Relaxed surfaces of MnPd5S (P4/mmm)

Miller indices refer to the conventional cell with roughly a = 4.0 Å, c = 6.9 Å. A slab's termination, or an adsorbate's site, needn't be the most stable one. Unless it was free, the lattice is the bulk crystal's, which may come from another functional.

A (001) slab (2 Mn, 10 Pd and 2 S atoms, net moment 0.1 μB), relaxed in RPBE with the first 7 atoms held:
14
Lattice="3.9974 0 0 0 3.9974 0 0 0 26.7343" pbc="T T F"
Mn 0 0 10.623
Pd 1.999 1.999 10.623
Pd 1.999 0 12.628
Pd 0 1.999 12.628
S 1.999 1.999 14.107
Pd 1.999 0 15.586
Pd 0 1.999 15.586
S 1.999 1.999 7.346
Pd 1.999 0 8.613
Pd 0 1.999 8.613
Mn 0 0 17.642
Pd 1.999 1.999 17.559
Pd 1.999 0 19.498
Pd 0 1.999 19.498

A (001) slab with H added as an adsorbate (1 H, 4 Mn, 20 Pd and 4 S atoms, net moment 0.5 μB), relaxed in RPBE with the first 20 atoms held:
29
Lattice="3.9974 3.9974 0 -3.9974 3.9974 0 0 0 26.7343" pbc="T T F"
S -1.999 1.999 6.096
S 1.999 1.999 6.096
Pd 0 1.999 7.363
Pd -1.999 3.997 7.363
Pd 1.999 3.997 7.363
Pd 0 5.996 7.363
Mn 0 0 9.373
Pd -1.999 1.999 9.373
Pd 1.999 1.999 9.373
Mn 0 3.997 9.373
Pd 0 1.999 11.378
Pd -1.999 3.997 11.378
Pd 1.999 3.997 11.378
Pd 0 5.996 11.378
S -1.999 1.999 12.857
S 1.999 1.999 12.857
Pd 0 1.999 14.336
Pd -1.999 3.997 14.336
Pd 1.999 3.997 14.336
Pd 0 5.996 14.336
Pd -1.998 1.999 16.297
Pd 1.998 1.999 16.335
Mn 0 0.001 16.399
Mn 0 3.998 16.399
Pd -0.013 2 18.274
Pd -1.998 3.984 18.273
Pd 1.999 4.012 18.274
Pd 0.013 5.997 18.274
H 1.991 5.991 18.551

A (001) slab with H added as an adsorbate (1 H, 4 Mn, 20 Pd and 4 S atoms, net moment 0.2 μB), relaxed in RPBE with the first 20 atoms held:
29
Lattice="3.9974 3.9974 0 -3.9974 3.9974 0 0 0 26.7343" pbc="T T F"
S -1.999 1.999 6.096
S 1.999 1.999 6.096
Pd 0 1.999 7.363
Pd -1.999 3.997 7.363
Pd 1.999 3.997 7.363
Pd 0 5.996 7.363
Mn 0 0 9.373
Pd -1.999 1.999 9.373
Pd 1.999 1.999 9.373
Mn 0 3.997 9.373
Pd 0 1.999 11.378
Pd -1.999 3.997 11.378
Pd 1.999 3.997 11.378
Pd 0 5.996 11.378
S -1.999 1.999 12.857
S 1.999 1.999 12.857
Pd 0 1.999 14.336
Pd -1.999 3.997 14.336
Pd 1.999 3.997 14.336
Pd 0 5.996 14.336
Pd -1.999 1.999 16.317
Pd 1.999 1.999 16.317
Mn 0 0 16.378
Mn 0 3.997 16.361
Pd 0 2 18.279
Pd -1.998 3.997 18.279
Pd 1.998 3.997 18.279
Pd 0 5.995 18.279
H 0 3.997 18.498

A (001) slab (4 Mn, 20 Pd and 4 S atoms), relaxed in r2SCAN:
28
Lattice="5.5668 0 0 0 5.5668 0 0 0 27.9922" pbc="T T F"
S 2.783 0 7.475
Pd 1.363 1.421 8.624
Pd 4.204 1.421 8.624
Pd 1.363 4.146 8.624
Pd 4.204 4.146 8.624
Mn 0 0 10.527
Mn 2.783 2.783 10.527
Pd 2.783 0 10.602
Pd 0 2.783 10.573
Pd 1.397 1.387 12.544
Pd 4.17 1.387 12.544
Pd 1.397 4.18 12.544
Pd 4.17 4.18 12.544
S 2.783 0 14.039
S 0 2.783 13.954
Pd 1.387 1.397 15.448
Pd 4.18 1.397 15.448
Pd 1.387 4.17 15.448
Pd 4.18 4.17 15.448
Pd 2.783 0 17.419
Pd 0 2.783 17.39
Mn 0 0 17.465
Mn 2.783 2.783 17.465
Pd 1.421 1.363 19.369
Pd 4.146 1.363 19.369
Pd 1.421 4.204 19.369
Pd 4.146 4.204 19.369
S 0 2.783 20.517

A (001) slab (2 Mn, 10 Pd and 2 S atoms), relaxed in r2SCAN with the first 7 atoms held:
14
Lattice="3.9363 0 0 0 3.9363 0 0 0 26.5301" pbc="T T F"
Mn 0 0 10.568
Pd 1.968 1.968 10.568
Pd 1.968 0 12.534
Pd 0 1.968 12.534
S 1.968 1.968 13.996
Pd 1.968 0 15.458
Pd 0 1.968 15.458
S 1.968 1.968 7.322
Pd 1.968 0 8.592
Pd 0 1.968 8.592
Pd 1.968 1.968 17.398
Mn 0 0 17.472
Pd 1.968 0 19.309
Pd 0 1.968 19.309
